Relaxed structures: amorphous SiO2/HfO2 with an oxide layer of 75% La and 25% Gd

Each slab has the added oxide between SiO2 below and HfO2 above. Learned potentials melted, quenched and relaxed it. DFT then relaxed only its middle, for up to 12 steps.

A slab (Gd2Hf24La6O108Si24), relaxed in r2SCAN:
164
Lattice="10.5 0 0 0 10.5 0 0 0 30" pbc="T T F"
O 6.974 1.133 5.482
O 1.548 0.157 5.706
O 4.211 0.313 5.663
O 9.504 0.503 5.672
O 8.792 3.213 5.672
Si 8.408 1.641 6.071
O 10.424 8.464 6.2
Si 5.689 0.572 6.333
O 9.564 5.928 6.32
Si 2.854 0.858 6.378
Si 0.152 10.073 6.366
O 3.076 2.492 6.453
Si 8.686 4.574 6.617
O 7.142 5.053 6.599
O 6.045 9.573 6.827
Si 9.586 7.378 7.097
O 4.683 4.481 7.216
O 8.088 7.968 7.197
O 5.433 1.809 7.369
Si 4.251 2.934 7.515
O 8.391 1.663 7.706
Si 5.97 5.375 7.663
O 5.741 6.997 7.742
Si 6.633 8.383 7.74
O 2.651 0.529 7.989
O 0.504 2.255 8.044
O 0.215 10.229 8.001
O 9.149 4.119 8.111
Si 9.465 2.589 8.508
Si 1.196 0.878 8.623
O 10.138 7.206 8.631
O 3.826 2.789 9.055
O 6.43 4.784 9.098
O 6.766 9.087 9.182
O 9.5 2.421 10.129
O 1.044 0.755 10.212
Si 9.972 6.727 10.178
O 8.457 6.134 10.318
Si 6.911 5.694 10.41
Si 3.264 2.909 10.536
O 0.572 5.646 10.689
O 6.024 7.067 10.654
Si 6.332 8.697 10.698
O 1.769 3.409 10.871
O 5.22 9.862 10.996
O 9.031 0.146 11.121
Si 10.21 1.259 11.062
O 4.297 4.017 11.117
O 3.537 1.431 11.211
O 10.14 7.977 11.199
O 6.006 2.027 11.599
O 6.781 4.654 11.671
Si 4.965 0.755 11.813
Si 1.034 4.565 11.833
Si 5.619 3.569 11.934
O 7.387 8.854 11.917
O 0.292 1.396 12.545
Si 8.357 10.049 12.462
Si 0.106 8.229 12.744
O 10.346 4.187 12.837
O 2.354 5.062 12.792
O 1.603 8.77 12.909
Gd 2.352 0.383 13.16
O 4.578 0.431 13.313
O 7.617 0.638 13.36
O 4.945 3.683 13.431
O 9.497 9.303 13.391
Si 3.268 3.996 13.717
O 10.455 6.924 13.682
O 2.46 2.643 13.795
Gd 8.676 5.63 14.359
O 6.461 6.093 14.444
La 0.075 2.493 14.718
O 7.583 3.618 14.803
La 2.075 6.826 14.907
O 3.625 4.887 15.015
Hf 7.119 1.483 15.116
O 1.547 0.261 15.204
Hf 5.694 4.473 15.404
O 3.512 8.755 15.44
O 10.223 4.814 15.745
La 6.053 7.964 15.848
O 8.908 1.169 15.889
O 8.356 7.359 16.045
O 6.431 10.321 15.965
O 5.619 2.534 16.095
Si 2.307 9.626 16.138
La 9.507 9.355 16.246
O 1.126 8.489 16.279
O 1.274 2.975 16.674
Si 0.773 4.464 16.948
O 5.449 5.798 16.897
O 1.852 5.7 17.023
O 2.743 10.354 17.522
La 5.255 0.982 17.952
O 0.097 4.719 18.428
La 8.499 6.176 18.547
O 6.56 7.694 18.468
O 7.246 10.15 18.539
O 10.236 10.127 18.45
O 3.227 2.107 18.747
O 7.197 2.288 18.654
O 3.303 7.567 18.693
Hf 1.551 1.002 18.818
O 10.354 2.117 18.82
Hf 5.03 6.34 18.83
O 0.033 7.396 18.762
Hf 8.682 0.915 19.129
Hf 1.717 6.192 19.091
O 3.572 5.011 19.192
O 6.385 5.062 19.405
O 4.996 9.941 19.939
Hf 6.869 8.907 20.12
O 1.721 9.981 20.128
Hf 10.362 8.794 20.182
Hf 3.262 3.378 20.268
Hf 7.005 3.437 20.272
Hf 10.386 3.556 20.255
O 8.728 4.625 20.263
Hf 3.409 8.809 20.282
O 1.529 4.715 20.496
O 8.541 7.547 20.542
O 8.701 10.017 20.572
O 1.597 2.147 20.699
O 5.131 2.586 20.679
O 5.103 7.438 20.692
O 1.648 7.487 20.739
O 8.662 2.164 20.778
O 3.369 3.398 22.355
O 6.881 3.395 22.358
O 10.377 3.397 22.358
O 3.373 8.645 22.35
O 6.881 8.645 22.352
O 10.376 8.646 22.351
O 6.877 0.868 22.547
O 6.873 6.116 22.547
O 3.372 0.868 22.55
O 10.374 0.869 22.553
O 3.375 6.117 22.551
O 10.373 6.116 22.551
Hf 1.623 1.984 22.842
Hf 5.124 1.982 22.834
Hf 8.626 1.986 22.84
Hf 1.623 7.231 22.833
Hf 5.125 7.232 22.835
Hf 8.624 7.234 22.833
Hf 3.373 4.646 23.942
Hf 6.874 4.648 23.941
Hf 10.373 4.646 23.944
Hf 3.373 9.893 23.937
Hf 6.876 9.897 23.937
Hf 10.374 9.894 23.938
O 1.626 3.35 24.318
O 5.121 3.351 24.306
O 8.629 3.351 24.317
O 1.626 8.597 24.307
O 5.125 8.6 24.306
O 8.627 8.6 24.308
O 1.623 0.539 24.368
O 5.125 0.541 24.36
O 8.623 0.543 24.367
O 1.622 5.793 24.365
O 5.125 5.793 24.368
O 8.62 5.795 24.365

A slab (Gd2Hf24La6O108Si24), relaxed in r2SCAN:
164
Lattice="10.5 0 0 0 10.5 0 0 0 29" pbc="T T F"
O 3.003 5.303 5.01
O 2.218 7.992 5.044
O 0.328 6.162 5.243
O 0.389 10.054 5.28
Si 1.937 6.441 5.548
O 3.007 0.001 5.573
O 3.948 2.685 5.564
O 8.006 0.011 5.701
O 5.602 4.932 5.79
O 9.13 8.247 5.769
Si 1.809 9.397 5.806
Si 4.059 4.326 5.856
O 8.254 5.712 6.008
Si 9.542 6.713 6.121
Si 9.46 9.825 6.064
Si 3.913 1.186 6.283
O 5.473 0.71 6.439
Si 6.841 5.403 6.788
Si 6.946 0.243 6.945
O 2.064 6.485 7.173
O 3.537 4.511 7.337
O 1.465 8.93 7.368
O 6.519 6.773 7.611
O 10.076 6.903 7.648
O 9.767 10.467 7.554
O 3.166 1.264 7.728
O 7.048 4.171 7.843
O 6.835 9.361 7.815
O 7.665 1.368 7.896
Si 1.074 7.456 8.009
Si 9.141 1.09 8.57
Si 6.793 7.977 8.67
O 3.597 9.256 8.717
O 10.055 2.446 8.806
Si 3.352 4.718 8.884
Si 3.451 0.344 9.064
O 1.953 3.959 9.275
O 3.528 6.294 9.342
Si 6.375 4.012 9.399
O 4.679 4.016 9.537
O 1.24 7.624 9.572
Si 3.842 7.932 9.64
O 5.473 7.889 9.629
Si 0.5 3.374 9.786
O 7.965 7.831 9.765
O 4.734 0.882 9.878
O 9.317 0.315 9.97
O 2.201 0.458 10.094
O 6.704 2.572 10.126
O 6.768 5.238 10.324
O 10.243 4.658 10.399
Si 5.995 1.271 10.81
O 6.941 10.45 10.788
O 0.777 2.433 11.089
O 3.442 8.09 11.191
Si 8.483 0 11.309
Si 8.031 7.646 11.4
Si 1.967 1.336 11.454
La 5.076 6.073 11.601
La 1.192 8.521 11.625
O 8.915 6.378 11.775
O 8.943 8.989 11.81
Si 10.172 5.388 11.853
O 3.162 2.211 12.016
O 6.73 7.506 12.341
O 8.712 1.085 12.419
O 5.783 1.492 12.424
O 0.852 6.358 12.398
O 1.208 0.357 12.492
O 9.904 4.315 13.066
Gd 10.316 2.12 13.339
O 5.376 4.939 13.496
Si 5.947 0.854 13.929
La 3.684 3.246 13.964
O 4.873 10.126 13.995
O 2.509 5.226 14.332
O 4.167 7.57 14.374
O 7.315 0.433 14.681
La 6.693 6.262 14.847
O 5.515 2.111 14.902
O 1.566 2.487 14.862
La 10.456 5.671 15.018
Si 3.24 6.396 15.137
O 8.96 7.39 15.074
Si 4.816 8.928 15.086
O 9.508 1.82 15.422
O 1.871 7.271 15.529
O 6.275 8.518 15.641
O 0.879 10.167 15.84
O 8.145 4.615 15.919
La 8.596 9.372 15.994
Gd 7.405 2.393 16.058
O 4.397 5.697 16.093
O 3.835 9.403 16.317
Hf 0.749 1.625 16.406
Hf 1.715 8.774 16.877
O 10.078 5.687 17.543
O 0.357 3.181 17.642
O 6.173 1.077 17.739
O 6.325 3.808 17.676
O 6.561 6.415 17.677
O 2.884 1.363 17.758
O 2.715 6.653 17.843
O 9.773 0.778 17.886
O 0.037 8.665 17.924
O 2.973 4.098 17.96
Hf 4.752 5.078 18.041
Hf 8.169 5.121 17.971
Hf 4.375 10.48 18.093
Hf 1.269 5.106 18.454
O 2.59 9.355 18.624
O 8.001 8.933 18.756
O 8.308 3.374 19.025
O 4.991 8.77 19.036
Hf 6.43 2.335 19.298
Hf 6.665 7.618 19.335
Hf 9.722 9.86 19.286
Hf 10.066 2.34 19.366
Hf 2.988 2.57 19.383
Hf 3.148 7.646 19.467
O 4.78 3.537 19.555
O 4.742 6.288 19.736
O 4.604 1.042 19.834
O 8.018 6.135 19.785
O 0.871 0.809 19.895
O 8.329 0.952 19.928
O 1.229 3.594 19.867
O 1.42 6.401 19.928
O 2.944 2.241 21.498
O 6.441 2.241 21.495
O 9.942 2.243 21.495
O 2.944 7.488 21.482
O 6.447 7.492 21.481
O 9.95 7.489 21.479
O 2.947 4.959 21.681
O 6.445 4.962 21.674
O 9.946 4.961 21.679
O 2.945 10.213 21.686
O 6.444 10.215 21.69
O 9.947 10.215 21.683
Hf 1.196 0.83 21.977
Hf 4.694 0.831 21.982
Hf 8.196 0.831 21.979
Hf 1.197 6.076 21.962
Hf 4.696 6.078 21.96
Hf 8.196 6.079 21.96
Hf 2.946 3.494 23.08
Hf 6.445 3.497 23.075
Hf 9.944 3.495 23.078
Hf 2.945 8.737 23.07
Hf 6.446 8.739 23.071
Hf 9.947 8.738 23.067
O 1.195 7.44 23.438
O 4.699 7.446 23.433
O 8.198 7.446 23.433
O 1.191 2.196 23.452
O 4.697 2.199 23.455
O 8.193 2.201 23.451
O 1.196 4.639 23.495
O 4.697 4.643 23.496
O 8.193 4.645 23.494
O 1.195 9.883 23.499
O 4.692 9.886 23.505
O 8.198 9.887 23.5

A slab (Gd2Hf24La6O108Si24), relaxed in r2SCAN:
164
Lattice="10.5 0 0 0 10.5 0 0 0 29" pbc="T T F"
O 2.867 2.865 5.132
O 5.545 3.432 5.098
O 0.218 3.483 5.093
O 0.972 0.906 5.23
O 7.656 1.917 5.167
O 0.403 8.743 5.287
O 8.999 10.304 5.287
O 10.279 6.094 5.404
O 8.203 4.44 5.503
Si 1.363 2.436 5.62
Si 7.058 3.302 5.715
O 2.228 7.192 5.816
Si 0.024 10.211 5.808
Si 9.795 4.607 5.854
Si 7.805 0.562 6.032
Si 4.264 2.882 5.978
Si 0.621 7.326 6.027
O 6.435 10.212 6.027
O 4.045 9.175 6.277
O 4.459 1.349 6.506
Si 3.308 7.849 6.825
Si 5.028 10.358 6.81
O 4.31 6.599 7.115
O 1.403 2.57 7.242
O 4.238 3.925 7.235
O 6.815 3.069 7.286
O 0.079 10.281 7.446
O 10.083 4.404 7.465
O 8.265 0.832 7.577
O 2.075 5.135 7.647
O 0.199 7.421 7.612
Si 3.682 5.298 7.869
Si 1.043 3.939 8.042
O 2.537 8.238 8.214
O 5.268 10.115 8.389
Si 9.358 0.05 8.498
Si 6.93 3.631 8.807
Si 1.229 7.576 8.879
O 8.484 3.833 9.091
O 6.37 5.134 9.051
O 8.754 9.127 9.136
O 4.005 5.565 9.438
O 9.79 1.142 9.646
O 0.537 3.939 9.567
O 6.436 2.455 9.833
O 1.482 6.318 9.841
O 5.667 7.754 9.764
Si 9.564 4.67 9.926
O 9.307 6.314 9.886
Si 5.323 9.385 9.86
Si 5.454 6.11 10.046
O 0.477 8.54 9.982
Si 9.387 7.998 10.167
O 6.513 10.303 10.58
O 3.991 9.623 10.716
Si 6.722 1.347 11.011
Si 9.67 2.114 10.992
O 9.372 3.784 11.323
Si 1.8 6.104 11.45
O 8.255 1.549 11.616
O 0.654 1.963 11.646
O 5.779 5.754 11.577
O 1.933 4.521 11.675
O 8.975 8.174 11.702
O 3.035 7.059 11.769
La 2.203 9.369 11.974
O 3.188 2.283 12.147
O 5.796 1.769 12.26
O 0.549 6.732 12.323
Si 1.746 3.049 12.355
Si 9.622 7.274 12.993
Si 4.46 2.104 13.178
La 7.191 4.31 13.178
O 8.623 6.09 13.354
La 4.69 7.028 13.562
O 1.305 3.219 13.847
O 2.982 8.736 13.867
O 4.922 3.41 13.991
O 4.094 0.851 14.113
O 9.943 8.312 14.177
O 6.318 5.651 14.871
O 3.373 6.048 14.992
O 8.453 3.633 15.113
O 5.239 8.711 15.37
Hf 3.645 9.948 15.399
Gd 0.242 3.518 15.661
La 8.473 9.629 15.666
O 9.752 1.155 15.795
O 10.181 5.704 15.858
O 1.664 9.739 15.853
Gd 4.647 4.431 16.046
La 1.552 7.151 16.01
Hf 8.16 5.666 16.185
O 6.784 0.781 16.465
O 7.508 7.589 16.457
O 1.835 2.275 16.612
Hf 7.919 2.411 16.765
Hf 0.838 0.558 17.045
O 6.862 4.147 16.976
Hf 5.6 7.843 17.164
O 3.778 0.16 17.254
O 2.739 4.768 17.304
O 3.493 7.923 17.38
O 9.71 9.713 17.568
O 4.556 2.727 17.719
O 9.612 2.846 17.659
O 5.172 6.01 17.975
O 8.617 5.739 18.113
Hf 5.491 0.99 18.218
Hf 2.628 3.035 18.432
O 5.651 9.336 18.403
O 1.243 6.681 18.505
O 7.059 2.171 18.685
O 1.512 9.578 18.743
O 1.286 1.552 18.914
Hf 3.203 6.074 18.861
Hf 3.468 9.415 19.01
O 0.995 4.116 19.297
La 6.487 4.371 19.359
Hf 10.158 5.815 19.381
Hf 10.195 9.409 19.496
Hf 10.157 2.535 19.555
O 4.116 0.676 19.78
O 3.748 4.349 19.801
O 9.355 0.664 19.967
O 3.678 7.679 19.984
O 9.402 7.662 19.957
O 8.984 4.165 20.053
O 0.003 2.442 21.608
O 5.252 2.441 21.606
O 0.005 5.942 21.609
O 5.255 5.943 21.608
O 0.004 9.441 21.608
O 5.254 9.441 21.609
O 2.725 2.44 21.803
O 7.976 2.439 21.802
O 2.725 5.938 21.803
O 7.976 5.938 21.804
O 2.726 9.437 21.804
O 7.976 9.438 21.804
Hf 3.839 0.689 22.091
Hf 9.089 0.689 22.09
Hf 3.839 4.188 22.091
Hf 9.091 4.188 22.092
Hf 3.84 7.688 22.093
Hf 9.09 7.689 22.092
Hf 1.254 2.437 23.192
Hf 6.503 2.437 23.192
Hf 1.254 5.937 23.194
Hf 6.504 5.937 23.193
Hf 1.254 9.435 23.193
Hf 6.504 9.437 23.192
O 2.399 0.687 23.614
O 5.207 0.692 23.564
O 7.649 0.687 23.614
O 10.458 0.691 23.565
O 2.4 4.187 23.617
O 5.208 4.191 23.564
O 7.65 4.187 23.616
O 10.457 4.191 23.566
O 2.398 7.685 23.616
O 5.207 7.691 23.567
O 7.648 7.686 23.616
O 10.457 7.692 23.568

A slab (Gd2Hf24La6O108Si24), relaxed in r2SCAN:
164
Lattice="10.5 0 0 0 10.5 0 0 0 29" pbc="T T F"
O 1.528 5.65 5.022
O 10.086 7.745 5.121
O 2.357 2.89 5.223
O 7.409 8.107 5.21
O 4.692 8.739 5.163
O 2.846 0.21 5.271
O 0.362 1.265 5.297
O 3.949 4.829 5.647
O 2.122 8.178 5.642
Si 0.961 7.053 5.703
O 8.904 10.155 5.691
Si 1.901 1.433 5.785
Si 2.369 4.428 5.777
Si 8.849 8.543 5.842
O 8.444 2.309 5.923
O 6.804 4.389 5.935
Si 3.306 9.261 5.869
Si 5.981 8.136 5.973
Si 9.491 1.085 6.143
Si 5.364 5.053 6.417
O 5.612 6.641 6.456
Si 8.04 3.655 6.746
O 9.398 4.539 6.998
O 1.598 4.3 7.232
O 0.579 6.617 7.221
O 6.166 9.104 7.281
O 1.927 1.31 7.418
O 8.875 8.168 7.417
O 3.611 9.394 7.469
O 9.86 1.13 7.73
Si 0.256 5.11 7.736
O 5.057 4.369 7.847
O 7.438 3.297 8.223
Si 4.966 9.235 8.36
Si 0.757 1.27 8.534
Si 6.062 3.718 8.941
Si 8.535 8.139 8.956
O 7.648 6.781 9.11
O 5.114 0.029 9.28
O 10.459 5.206 9.311
O 4.856 7.958 9.341
O 0.988 10.326 9.287
O 7.643 9.313 9.623
O 0.742 2.371 9.703
O 5.373 2.508 9.683
O 9.958 8.117 9.745
O 6.525 4.654 10.194
Si 5.454 1.074 10.418
Si 0.249 9.414 10.391
Si 7.201 6.1 10.488
Si 10.165 5.363 10.896
O 6.982 0.884 11.036
Si 4.68 7.713 10.952
O 9.545 10.32 11.015
O 3.29 6.842 11.096
Si 7.947 10.018 11.085
Si 0.816 2.648 11.339
O 8.611 5.826 11.276
O 6.059 6.839 11.362
O 1.374 8.796 11.387
O 10.245 3.892 11.542
O 4.407 1.225 11.617
O 2.376 3.095 11.609
O 0.732 6.294 11.634
Si 1.947 7.338 11.903
O 4.602 8.971 11.896
O 7.638 9.119 12.339
O 0.324 1.573 12.383
Si 3.548 2.35 12.483
La 7.039 3.345 12.627
O 4.668 3.469 12.912
O 2.345 7.408 13.455
O 2.887 1.402 13.593
O 7.265 5.175 13.85
La 3.642 9.7 13.892
La 7.553 7.687 14.07
La 0.543 1.113 14.619
O 7.321 2.313 14.551
La 4.327 5.293 14.573
O 1.266 9.502 14.587
O 5.299 7.433 14.758
O 9.772 7.587 15.307
O 8.63 10.29 15.281
Hf 1.367 7.673 15.396
O 5.614 10.118 15.427
O 3.197 3.369 15.45
O 2.065 5.753 15.463
O 10.46 3.386 15.663
Hf 7.111 0.893 15.934
La 8.17 4.337 15.943
O 3.179 8.505 16.106
O 2.626 0.917 16.257
O 5.716 4.59 16.311
O 7.319 8.098 16.506
Hf 5.272 8.427 16.538
Si 3.522 2.218 16.558
Hf 1.488 4.207 16.559
Hf 9.243 8.935 16.778
O 4.98 1.728 17.14
O 8.041 2.379 17.136
O 0.027 0.179 17.192
O 0.758 8.105 17.415
O 7.844 10.485 17.745
O 2.807 3.076 17.8
Gd 2.246 9.827 17.828
O 4.752 6.78 17.878
O 1.056 5.429 18.007
O 7.635 5.366 18.082
Hf 9.527 1.535 18.199
Hf 5.657 4.967 18.241
O 4.587 9.469 18.279
O 0.213 2.975 18.561
O 8.975 8.339 18.801
Hf 4.705 1.541 19.229
O 5.03 3.436 19.29
Hf 1.086 6.901 19.305
Hf 7.952 6.74 19.51
O 2.559 8.309 19.495
Hf 4.524 7.829 19.582
Hf 7.794 9.878 19.605
O 6.525 8.361 19.697
O 2.853 1.057 19.782
Gd 1.843 3.386 19.81
O 9.453 0.546 19.944
O 6.267 0.641 20.02
O 2.585 5.714 20.044
O 6.064 5.984 20.035
O 9.781 6.092 20.037
O 0.96 2.029 21.635
O 4.461 2.027 21.637
O 7.963 2.03 21.636
O 0.963 7.277 21.635
O 4.462 7.277 21.632
O 7.961 7.279 21.634
O 0.965 4.751 21.831
O 4.463 4.751 21.832
O 7.963 4.752 21.83
O 0.967 10.002 21.833
O 4.464 10.001 21.832
O 7.963 10.003 21.831
Hf 2.716 0.616 22.122
Hf 6.214 0.616 22.121
Hf 9.715 0.616 22.119
Hf 2.714 5.865 22.119
Hf 6.213 5.866 22.118
Hf 9.714 5.866 22.117
Hf 0.964 3.279 23.22
Hf 4.464 3.28 23.221
Hf 7.964 3.28 23.22
Hf 0.965 8.529 23.219
Hf 4.463 8.528 23.219
Hf 7.962 8.53 23.219
O 2.712 1.988 23.591
O 6.213 1.987 23.591
O 9.714 1.984 23.592
O 2.714 4.429 23.649
O 6.214 4.428 23.646
O 9.714 4.425 23.642
O 2.716 7.237 23.589
O 6.212 7.236 23.589
O 9.712 7.234 23.589
O 6.213 9.677 23.647
O 9.714 9.674 23.642
O 2.714 9.678 23.651

A slab (Gd2Hf24La6O108Si24), relaxed in r2SCAN:
164
Lattice="10.5 0 0 0 10.5 0 0 0 30" pbc="T T F"
O 2.196 9.582 5.481
O 3.457 1.497 5.62
O 4.907 9.695 5.639
O 2.229 6.995 5.766
O 3.56 4.339 5.863
O 10.252 8.343 5.996
Si 3.481 10.419 6.051
Si 1.383 8.343 6.2
O 7.583 8.795 6.251
Si 2.72 5.62 6.53
Si 3.714 2.834 6.55
Si 6.082 9.27 6.716
O 9.355 0.16 6.836
O 10.402 2.577 6.761
O 1.267 4.969 6.851
Si 9.071 9.065 6.907
O 5.261 2.635 7.07
O 6.335 0.138 7.531
Si 0.986 3.529 7.525
Si 9.438 1.567 7.617
O 2.467 2.821 7.647
O 5.471 8.047 7.58
O 3.37 10.364 7.692
O 7.912 2.169 7.77
O 3.667 6.087 7.776
O 1.453 8.596 7.806
Si 6.341 1.71 7.887
O 9.073 8.654 8.496
Si 4.519 7.212 8.589
Si 2.511 9.425 8.71
O 0.241 3.894 8.898
O 10.253 1.353 9.011
O 9.43 6.233 9.236
O 3.45 8.221 9.3
O 5.861 1.876 9.401
O 5.302 6.335 9.727
Si 9.237 7.759 9.874
O 1.894 10.363 9.86
Si 10.112 4.95 9.971
O 3.488 4.343 10.085
Si 0.794 1.099 10.249
O 1.65 2.452 10.622
Si 4.804 5.079 10.672
O 1.084 5.185 10.743
O 7.92 7.929 10.845
O 0.043 8.097 10.769
Si 6.113 2.329 10.926
Si 2.154 3.958 10.939
O 5.91 3.972 10.996
O 9.232 4.481 11.213
O 7.535 1.898 11.465
O 0.19 0.452 11.573
O 4.921 1.563 11.765
Gd 1.746 8.824 11.929
O 4.13 9.362 11.96
O 4.474 5.922 12.065
La 6.263 7.882 12.36
O 2.559 4.198 12.503
Si 4.869 0.164 12.605
La 8.709 0.597 12.774
O 2.043 6.799 12.845
O 6.384 10.149 12.936
La 10.215 5.337 13.137
Si 3.14 5.643 13.066
O 4.077 0.504 13.979
O 1.622 9.739 13.954
O 1.91 1.931 14.201
O 8.989 2.254 14.311
O 9.851 7.345 14.41
Si 2.532 0.464 14.478
O 3.688 5.52 14.541
O 7.245 7.931 14.493
O 0.729 4.287 14.761
O 8.092 5.435 14.99
Si 8.419 7.01 15.152
Si 1.377 2.968 15.357
O 9.263 10.386 15.39
Si 9.354 1.505 15.699
O 2.645 0.218 16.117
La 0.459 8.629 16.148
O 0.352 1.977 16.201
O 2.52 3.42 16.417
O 4.848 9.142 16.392
Hf 3.135 5.354 16.472
La 7.057 9.607 16.541
La 6.923 4.109 16.57
O 8.68 7.535 16.698
O 5.207 1.206 16.838
O 1.828 6.82 16.785
Si 4.12 10.488 16.85
O 8.273 1.847 16.852
O 5.085 5.698 16.922
O 3.651 0.048 18.42
O 10.199 0.233 18.417
O 7.215 5.48 18.421
O 3.16 5.332 18.531
Gd 1.595 1.63 18.554
O 0.058 8.129 18.57
O 6.833 8.063 18.578
O 6.979 0.242 18.651
O 6.839 2.873 18.679
O 10.238 2.877 18.739
O 10.416 5.619 18.655
O 3.622 2.681 18.788
Hf 5.214 6.714 18.764
O 3.495 7.859 18.78
Hf 8.771 6.775 18.894
Hf 5.241 1.529 19.043
Hf 8.693 1.526 18.982
Hf 1.659 6.722 19.01
O 5.204 5.287 20.145
Hf 10.459 9.499 20.115
O 1.726 10.495 20.128
Hf 3.382 4.074 20.195
Hf 6.981 4.203 20.229
Hf 10.431 4.205 20.212
Hf 3.446 9.33 20.178
Hf 6.92 9.378 20.213
O 5.163 0.038 20.429
O 8.672 5.359 20.437
O 8.703 0.064 20.459
O 1.674 5.321 20.487
O 8.689 8.029 20.507
O 1.675 2.819 20.583
O 1.671 8.028 20.627
O 5.255 7.999 20.617
O 5.258 2.801 20.699
O 8.591 2.792 20.652
O 3.439 3.914 22.294
O 6.941 3.916 22.294
O 10.44 3.916 22.293
O 3.436 9.163 22.275
O 6.938 9.163 22.277
O 10.44 9.164 22.275
O 3.444 1.39 22.483
O 6.943 1.392 22.485
O 10.441 1.392 22.484
O 3.441 6.638 22.478
O 6.94 6.637 22.477
O 10.44 6.637 22.476
Hf 1.693 2.506 22.78
Hf 5.192 2.506 22.78
Hf 8.691 2.508 22.779
Hf 1.691 7.755 22.76
Hf 5.191 7.754 22.759
Hf 8.691 7.753 22.76
Hf 3.44 5.175 23.874
Hf 6.94 5.174 23.874
Hf 10.44 5.173 23.873
Hf 3.442 10.416 23.863
Hf 6.942 10.418 23.864
Hf 10.442 10.418 23.863
O 1.689 3.882 24.248
O 5.19 3.882 24.248
O 8.689 3.882 24.249
O 1.692 9.129 24.228
O 5.189 9.129 24.227
O 8.694 9.127 24.228
O 1.692 1.067 24.299
O 5.194 1.067 24.302
O 8.692 1.066 24.302
O 1.689 6.324 24.293
O 5.19 6.324 24.295
O 8.69 6.323 24.295

A slab (Gd2Hf24La6O108Si24), relaxed in r2SCAN:
164
Lattice="10.5 0 0 0 10.5 0 0 0 30" pbc="T T F"
O 2.8 1.732 5.42
O 3.78 4.45 5.513
O 2.109 9.531 5.652
O 5.702 6.305 5.768
O 2.849 6.98 5.845
Si 3.501 2.99 6.202
Si 4.111 5.93 6.164
O 8.087 7.658 6.238
Si 2.239 0.499 6.351
Si 1.842 8.138 6.494
O 8.111 5.045 6.641
Si 7.133 6.383 6.64
O 0.204 7.961 6.551
O 4.866 2.257 6.692
O 0.777 1.049 6.777
O 9.102 10.183 6.756
Si 9.228 8.556 7.008
O 8.94 2.442 7.065
Si 9.775 1.052 7.365
O 2.535 3.349 7.467
O 3.264 0.193 7.632
Si 8.142 3.76 7.666
O 4.159 5.885 7.788
O 6.579 3.515 7.944
O 2.259 8.384 8.063
Si 5.511 2.351 8.167
O 6.653 6.576 8.182
O 4.837 8.443 8.196
Si 3.508 9.333 8.526
Si 5.133 6.892 8.631
O 8.918 8.432 8.598
O 6.283 1.079 8.812
O 9.939 0.973 8.985
Si 2.794 3.078 9.036
O 4.367 2.756 9.235
O 8.663 4.085 9.177
O 1.85 1.799 9.566
Si 0.561 0.938 10.148
O 2.544 4.307 10.094
Si 9.329 9.065 10.08
O 3.498 9.726 10.066
O 4.962 6.89 10.215
Si 6.901 0.715 10.282
O 0.324 9.782 10.328
O 8.075 10.094 10.388
Si 8.025 3.676 10.608
O 7.391 2.192 10.693
O 6.899 4.771 11.01
O 5.704 0.186 11.223
O 9.326 7.837 11.172
O 0.116 1.637 11.515
Si 4.174 10.191 11.478
Si 3.054 4.705 11.584
Si 4.465 7.197 11.715
O 9.111 3.658 11.767
O 3.102 6.325 11.831
O 4.552 4.148 11.913
O 3.278 0.704 12.265
Si 5.951 4.868 12.303
O 0.143 5.708 12.322
O 4.363 8.707 12.259
Si 10.079 7.23 12.491
Si 9.628 2.35 12.607
O 5.62 6.475 12.645
O 2.122 4.087 12.75
O 0.87 8.186 12.809
O 8.463 1.472 13.242
Si 0.723 4.648 13.421
O 0.031 3.188 13.719
O 6.621 4.499 13.71
O 0.475 0.223 13.787
O 9.118 7.2 13.805
Si 1.081 9.264 13.999
La 2.595 1.643 14.289
O 2.575 9.358 14.616
La 8.599 10.065 14.569
O 6.813 8.375 14.671
O 0.951 5.391 14.844
Hf 6.877 6.373 14.78
O 4.782 0.709 14.983
O 3.874 3.438 15.147
Gd 4.763 9.068 15.124
La 6.144 2.495 15.225
O 0.166 8.722 15.276
O 8.356 5.625 15.782
Hf 10.022 6.79 15.787
O 5.223 6.309 15.853
O 7.888 1.03 16.033
La 3.141 5.113 16.29
O 1.691 1.456 16.561
O 1.208 6.993 17.031
La 1.848 9.555 17.027
O 8.968 7.775 17.132
O 4.012 8.641 17.119
O 6.047 2.835 17.523
La 8.312 1.673 18.165
O 3.135 3.297 18.324
O 10.228 3.03 18.423
O 0.034 0.325 18.48
Hf 1.427 2.02 18.459
O 6.752 5.71 18.608
Gd 5.012 7.223 18.601
O 6.266 0.527 18.692
O 3.135 0.656 18.682
O 10.07 5.599 18.714
O 3.046 5.939 18.703
Hf 4.796 1.964 18.763
Hf 8.41 6.916 18.816
Hf 1.152 6.874 19.044
O 7.054 8.311 19.207
O 1.855 8.734 19.392
O 9.945 7.995 19.744
O 8.188 3.296 20.073
Hf 10.044 4.198 20.149
O 4.97 3.344 20.174
Hf 3.149 4.497 20.169
O 4.7 8.711 20.169
Hf 6.442 9.857 20.241
Hf 10.248 9.878 20.206
O 1.44 3.303 20.256
Hf 6.635 4.598 20.267
Hf 3.174 9.967 20.308
O 8.411 0.198 20.533
O 4.813 0.706 20.749
O 1.407 5.797 20.728
O 4.877 5.807 20.698
O 8.345 5.81 20.729
O 1.373 0.492 20.774
O 3.117 4.611 22.357
O 6.617 4.61 22.358
O 10.116 4.612 22.36
O 3.117 9.86 22.357
O 6.616 9.861 22.358
O 10.115 9.862 22.356
O 3.117 1.887 22.553
O 6.617 1.888 22.555
O 10.117 1.889 22.554
O 3.117 7.138 22.555
O 6.618 7.137 22.554
O 10.118 7.14 22.551
Hf 1.366 0.776 22.839
Hf 4.867 0.775 22.841
Hf 8.366 0.776 22.841
Hf 1.366 6.026 22.842
Hf 4.867 6.026 22.842
Hf 8.367 6.025 22.842
Hf 3.117 3.361 23.94
Hf 6.617 3.363 23.942
Hf 10.117 3.361 23.942
Hf 3.117 8.611 23.942
Hf 6.618 8.61 23.941
Hf 10.117 8.61 23.94
O 1.37 4.656 24.314
O 4.863 4.656 24.315
O 8.364 4.657 24.316
O 1.365 9.906 24.312
O 4.866 9.905 24.315
O 8.366 9.906 24.314
O 1.366 2.215 24.365
O 4.867 2.215 24.366
O 8.367 2.217 24.367
O 1.366 7.465 24.367
O 4.868 7.465 24.366
O 8.369 7.465 24.367
